Relaxed structures from a DFT study of Ru(PF3) adsorbed on Ru(0001) precovered with 5.9 CO per nm²

They can include metastable forms and reference structures, such as a clean host or a free molecule. Learned potentials proposed many of the starting structures, and made any amorphous part.

A slab (C6F3O6PRu65), relaxed in rev-vdW-DF2 with the first 32 atoms held:
81
Lattice="10.8425 0 0 -5.4212 9.3898 0 0 0 25" pbc="T T F"
Ru 0 1.565 6
Ru 2.711 1.565 6
Ru 5.421 1.565 6
Ru 8.132 1.565 6
Ru -1.355 3.912 6
Ru 1.355 3.912 6
Ru 4.066 3.912 6
Ru 6.777 3.912 6
Ru -2.711 6.26 6
Ru 0 6.26 6
Ru 2.711 6.26 6
Ru 5.421 6.26 6
Ru -4.066 8.607 6
Ru -1.355 8.607 6
Ru 1.355 8.607 6
Ru 4.066 8.607 6
Ru 1.355 0.783 8.138
Ru 4.066 0.783 8.138
Ru 6.777 0.783 8.138
Ru 9.487 0.783 8.138
Ru 0 3.13 8.138
Ru 2.711 3.13 8.138
Ru 5.421 3.13 8.138
Ru 8.132 3.13 8.138
Ru -1.355 5.477 8.138
Ru 1.355 5.477 8.138
Ru 4.066 5.477 8.138
Ru 6.777 5.477 8.138
Ru -2.711 7.825 8.138
Ru 0 7.825 8.138
Ru 2.711 7.825 8.138
Ru 5.421 7.825 8.138
Ru 5.43 1.58 10.24
Ru 1.365 3.9 10.244
Ru -0.005 6.253 10.248
Ru -1.334 8.587 10.239
Ru 0.018 1.551 10.27
Ru 2.688 1.566 10.265
Ru 8.142 1.568 10.277
Ru -1.346 3.926 10.266
Ru 4.069 3.913 10.279
Ru 6.786 3.91 10.278
Ru -2.704 6.242 10.261
Ru 2.732 6.267 10.257
Ru 5.437 6.251 10.262
Ru -4.058 8.618 10.259
Ru 1.365 8.599 10.28
Ru 4.068 8.611 10.269
Ru 4.089 0.75 12.306
Ru 9.505 0.768 12.32
Ru 8.141 3.151 12.32
Ru 6.778 5.448 12.324
Ru -1.35 5.476 12.323
Ru 4.091 5.462 12.323
Ru 0.016 7.829 12.317
Ru 2.715 7.837 12.315
Ru 1.388 0.792 12.442
Ru 6.799 0.796 12.403
Ru -0.023 3.121 12.443
Ru 2.719 3.174 12.382
Ru 5.441 3.167 12.375
Ru 1.381 5.501 12.445
Ru -2.676 7.79 12.415
Ru 5.411 7.833 12.443
C 2.834 1.551 13.72
C -0.229 2.952 14.322
C 1.493 5.655 14.329
C -2.443 7.624 14.291
C 5.236 7.861 14.332
Ru 5.277 1.703 14.471
C 7.006 0.831 14.556
O 3.151 1.784 14.916
O 7.844 0.365 15.252
O -2.305 7.538 15.437
O -0.353 2.854 15.467
O 1.564 5.745 15.48
O 5.145 7.869 15.484
F 7.344 3.984 15.573
P 5.942 3.301 15.853
F 5.068 4.611 15.95
F 6.149 3.044 17.394

A slab (C6F3O6PRu65), relaxed in rev-vdW-DF2 with the first 32 atoms held:
81
Lattice="10.8425 0 0 -5.4212 9.3898 0 0 0 25" pbc="T T F"
Ru 0 1.565 6
Ru 2.711 1.565 6
Ru 5.421 1.565 6
Ru 8.132 1.565 6
Ru -1.355 3.912 6
Ru 1.355 3.912 6
Ru 4.066 3.912 6
Ru 6.777 3.912 6
Ru -2.711 6.26 6
Ru 0 6.26 6
Ru 2.711 6.26 6
Ru 5.421 6.26 6
Ru -4.066 8.607 6
Ru -1.355 8.607 6
Ru 1.355 8.607 6
Ru 4.066 8.607 6
Ru 1.355 0.783 8.138
Ru 4.066 0.783 8.138
Ru 6.777 0.783 8.138
Ru 9.487 0.783 8.138
Ru 0 3.13 8.138
Ru 2.711 3.13 8.138
Ru 5.421 3.13 8.138
Ru 8.132 3.13 8.138
Ru -1.355 5.477 8.138
Ru 1.355 5.477 8.138
Ru 4.066 5.477 8.138
Ru 6.777 5.477 8.138
Ru -2.711 7.825 8.138
Ru 0 7.825 8.138
Ru 2.711 7.825 8.138
Ru 5.421 7.825 8.138
Ru 5.432 1.576 10.239
Ru 1.355 3.904 10.244
Ru 0.009 6.251 10.249
Ru -1.344 8.574 10.249
Ru 0.011 1.547 10.257
Ru 2.687 1.577 10.264
Ru 8.137 1.569 10.284
Ru -1.348 3.917 10.256
Ru 4.066 3.909 10.281
Ru 6.792 3.914 10.272
Ru 5.428 6.246 10.269
Ru -2.716 6.251 10.258
Ru 2.732 6.265 10.263
Ru -4.048 8.617 10.267
Ru 1.363 8.599 10.284
Ru 4.064 8.611 10.264
Ru 4.081 0.735 12.303
Ru 9.507 0.766 12.316
Ru 8.131 3.14 12.327
Ru 4.094 5.46 12.326
Ru 6.758 5.453 12.323
Ru -2.7 7.822 12.309
Ru 0.001 7.844 12.321
Ru 2.724 7.838 12.318
Ru 1.381 0.791 12.437
Ru 6.792 0.791 12.398
Ru -0.022 3.103 12.427
Ru 2.715 3.164 12.379
Ru 5.443 3.158 12.377
Ru -1.384 5.516 12.438
Ru 1.404 5.5 12.436
Ru 5.434 7.83 12.444
C 2.829 1.503 13.725
C -0.185 2.913 14.31
C 1.663 5.587 14.312
C -1.564 5.88 14.291
C 5.455 7.849 14.34
Ru 5.268 1.676 14.472
C 6.994 0.812 14.565
O 3.141 1.758 14.917
O 7.84 0.337 15.243
O -1.639 6.109 15.423
O -0.286 2.814 15.457
O 1.81 5.634 15.459
O 5.475 7.856 15.496
F 7.39 3.785 15.764
P 5.919 3.228 15.912
F 5.148 4.605 15.924
F 5.949 2.972 17.467

A slab (C6F3O6PRu65), relaxed in rev-vdW-DF2 with the first 32 atoms held:
81
Lattice="10.8425 0 0 -5.4212 9.3898 0 0 0 25" pbc="T T F"
Ru 0 1.565 6
Ru 2.711 1.565 6
Ru 5.421 1.565 6
Ru 8.132 1.565 6
Ru -1.355 3.912 6
Ru 1.355 3.912 6
Ru 4.066 3.912 6
Ru 6.777 3.912 6
Ru -2.711 6.26 6
Ru 0 6.26 6
Ru 2.711 6.26 6
Ru 5.421 6.26 6
Ru -4.066 8.607 6
Ru -1.355 8.607 6
Ru 1.355 8.607 6
Ru 4.066 8.607 6
Ru 1.355 0.783 8.138
Ru 4.066 0.783 8.138
Ru 6.777 0.783 8.138
Ru 9.487 0.783 8.138
Ru 0 3.13 8.138
Ru 2.711 3.13 8.138
Ru 5.421 3.13 8.138
Ru 8.132 3.13 8.138
Ru -1.355 5.477 8.138
Ru 1.355 5.477 8.138
Ru 4.066 5.477 8.138
Ru 6.777 5.477 8.138
Ru -2.711 7.825 8.138
Ru 0 7.825 8.138
Ru 2.711 7.825 8.138
Ru 5.421 7.825 8.138
Ru 5.432 1.576 10.237
Ru 1.364 3.9 10.244
Ru 0 6.254 10.245
Ru -1.344 8.576 10.248
Ru 0.011 1.547 10.257
Ru 2.687 1.572 10.262
Ru 8.14 1.56 10.276
Ru -1.353 3.92 10.252
Ru 4.071 3.912 10.282
Ru 6.791 3.915 10.279
Ru -2.703 6.245 10.294
Ru 5.43 6.249 10.263
Ru 2.733 6.265 10.259
Ru -4.052 8.61 10.254
Ru 1.37 8.602 10.276
Ru 4.059 8.613 10.265
Ru 4.074 0.734 12.298
Ru 9.502 0.774 12.317
Ru 8.14 3.116 12.318
Ru 4.094 5.455 12.326
Ru 0.007 7.839 12.312
Ru 2.718 7.835 12.318
Ru 1.384 0.788 12.432
Ru 6.794 0.79 12.402
Ru -0.026 3.117 12.434
Ru 2.719 3.168 12.378
Ru 5.441 3.155 12.38
Ru -1.336 5.48 12.386
Ru 1.38 5.501 12.433
Ru 6.752 5.455 12.392
Ru -2.697 7.829 12.373
Ru 5.412 7.841 12.433
C 2.82 1.493 13.728
C -2.648 6.235 13.793
C -0.195 2.974 14.32
C 1.46 5.696 14.317
C 5.309 7.921 14.329
Ru 5.254 1.665 14.47
C 6.938 0.715 14.558
O 3.13 1.775 14.914
O -2.7 6.31 14.982
O 7.729 0.176 15.254
O -0.287 2.891 15.468
O 1.506 5.813 15.466
O 5.258 7.96 15.481
F 7.511 3.563 15.844
P 5.987 3.171 15.925
F 5.358 4.616 15.895
F 5.909 2.923 17.48

A slab (C6F3O6PRu65), relaxed in rev-vdW-DF2 with the first 32 atoms held:
81
Lattice="10.8425 0 0 -5.4212 9.3898 0 0 0 25" pbc="T T F"
Ru 0 1.565 6
Ru 2.711 1.565 6
Ru 5.421 1.565 6
Ru 8.132 1.565 6
Ru -1.355 3.912 6
Ru 1.355 3.912 6
Ru 4.066 3.912 6
Ru 6.777 3.912 6
Ru -2.711 6.26 6
Ru 0 6.26 6
Ru 2.711 6.26 6
Ru 5.421 6.26 6
Ru -4.066 8.607 6
Ru -1.355 8.607 6
Ru 1.355 8.607 6
Ru 4.066 8.607 6
Ru 1.355 0.783 8.138
Ru 4.066 0.783 8.138
Ru 6.777 0.783 8.138
Ru 9.487 0.783 8.138
Ru 0 3.13 8.138
Ru 2.711 3.13 8.138
Ru 5.421 3.13 8.138
Ru 8.132 3.13 8.138
Ru -1.355 5.477 8.138
Ru 1.355 5.477 8.138
Ru 4.066 5.477 8.138
Ru 6.777 5.477 8.138
Ru -2.711 7.825 8.138
Ru 0 7.825 8.138
Ru 2.711 7.825 8.138
Ru 5.421 7.825 8.138
Ru 5.43 1.58 10.24
Ru 1.365 3.9 10.243
Ru -0.005 6.253 10.248
Ru -1.335 8.587 10.239
Ru 0.018 1.55 10.269
Ru 2.688 1.566 10.265
Ru 8.142 1.568 10.277
Ru -1.346 3.926 10.266
Ru 4.069 3.913 10.279
Ru 6.785 3.91 10.278
Ru -2.704 6.242 10.261
Ru 2.732 6.267 10.257
Ru 5.437 6.251 10.262
Ru -4.058 8.618 10.259
Ru 1.365 8.599 10.281
Ru 4.067 8.61 10.269
Ru 4.089 0.75 12.305
Ru 9.504 0.767 12.32
Ru 8.14 3.151 12.32
Ru 6.778 5.448 12.324
Ru -1.351 5.476 12.323
Ru 4.091 5.461 12.323
Ru 0.016 7.829 12.317
Ru 2.715 7.836 12.315
Ru 1.387 0.792 12.442
Ru 6.799 0.795 12.404
Ru -0.023 3.121 12.442
Ru 2.719 3.174 12.382
Ru 5.441 3.167 12.376
Ru 1.381 5.501 12.445
Ru -2.676 7.79 12.415
Ru 5.411 7.833 12.443
C 2.833 1.55 13.719
C -0.23 2.953 14.322
C 1.487 5.653 14.33
C -2.433 7.632 14.291
C 5.241 7.858 14.332
Ru 5.275 1.7 14.471
C 7.005 0.828 14.556
O 3.15 1.781 14.916
O 7.84 0.36 15.253
O -2.288 7.552 15.436
O -0.355 2.856 15.467
O 1.553 5.742 15.481
O 5.154 7.865 15.485
F 7.335 3.984 15.588
P 5.931 3.301 15.855
F 5.054 4.611 15.939
F 6.12 3.049 17.399

A slab (C6F3O6PRu65), relaxed in rev-vdW-DF2 with the first 32 atoms held:
81
Lattice="10.8425 0 0 -5.4212 9.3898 0 0 0 25" pbc="T T F"
Ru 0 1.565 6
Ru 2.711 1.565 6
Ru 5.421 1.565 6
Ru 8.132 1.565 6
Ru -1.355 3.912 6
Ru 1.355 3.912 6
Ru 4.066 3.912 6
Ru 6.777 3.912 6
Ru -2.711 6.26 6
Ru 0 6.26 6
Ru 2.711 6.26 6
Ru 5.421 6.26 6
Ru -4.066 8.607 6
Ru -1.355 8.607 6
Ru 1.355 8.607 6
Ru 4.066 8.607 6
Ru 1.355 0.783 8.138
Ru 4.066 0.783 8.138
Ru 6.777 0.783 8.138
Ru 9.487 0.783 8.138
Ru 0 3.13 8.138
Ru 2.711 3.13 8.138
Ru 5.421 3.13 8.138
Ru 8.132 3.13 8.138
Ru -1.355 5.477 8.138
Ru 1.355 5.477 8.138
Ru 4.066 5.477 8.138
Ru 6.777 5.477 8.138
Ru -2.711 7.825 8.138
Ru 0 7.825 8.138
Ru 2.711 7.825 8.138
Ru 5.421 7.825 8.138
Ru 5.429 1.572 10.245
Ru -0.003 6.243 10.24
Ru -1.347 8.596 10.237
Ru 0.018 1.551 10.266
Ru 2.693 1.558 10.263
Ru 8.138 1.568 10.28
Ru -1.351 3.919 10.273
Ru 1.361 3.909 10.259
Ru 4.077 3.912 10.276
Ru 6.781 3.917 10.272
Ru -2.699 6.243 10.251
Ru 2.72 6.271 10.269
Ru 5.439 6.257 10.251
Ru -4.061 8.62 10.265
Ru 1.366 8.609 10.27
Ru 4.067 8.61 10.273
Ru 4.097 0.763 12.328
Ru 9.508 0.783 12.325
Ru 8.134 3.157 12.315
Ru -1.369 5.474 12.322
Ru 1.387 5.469 12.313
Ru 4.065 5.469 12.323
Ru 6.776 5.455 12.32
Ru 2.721 7.818 12.317
Ru 1.379 0.805 12.447
Ru 6.788 0.811 12.389
Ru -0.016 3.147 12.447
Ru 2.711 3.193 12.373
Ru 5.441 3.184 12.362
Ru -2.699 7.799 12.401
Ru 0.03 7.787 12.425
Ru 5.397 7.834 12.448
C 2.826 1.561 13.718
C -0.15 3.233 14.337
C 0.376 7.573 14.276
C -2.711 7.707 14.3
C 5.064 7.846 14.316
Ru 5.287 1.791 14.482
C 7.09 1.143 14.576
O 3.146 1.81 14.909
O 8.053 0.816 15.182
O 0.573 7.457 15.412
O -0.232 3.288 15.489
O -2.707 7.661 15.454
O 4.873 7.847 15.457
F 7.129 4.243 15.623
P 5.798 3.429 15.891
F 4.797 4.643 15.981
F 6.016 3.189 17.433
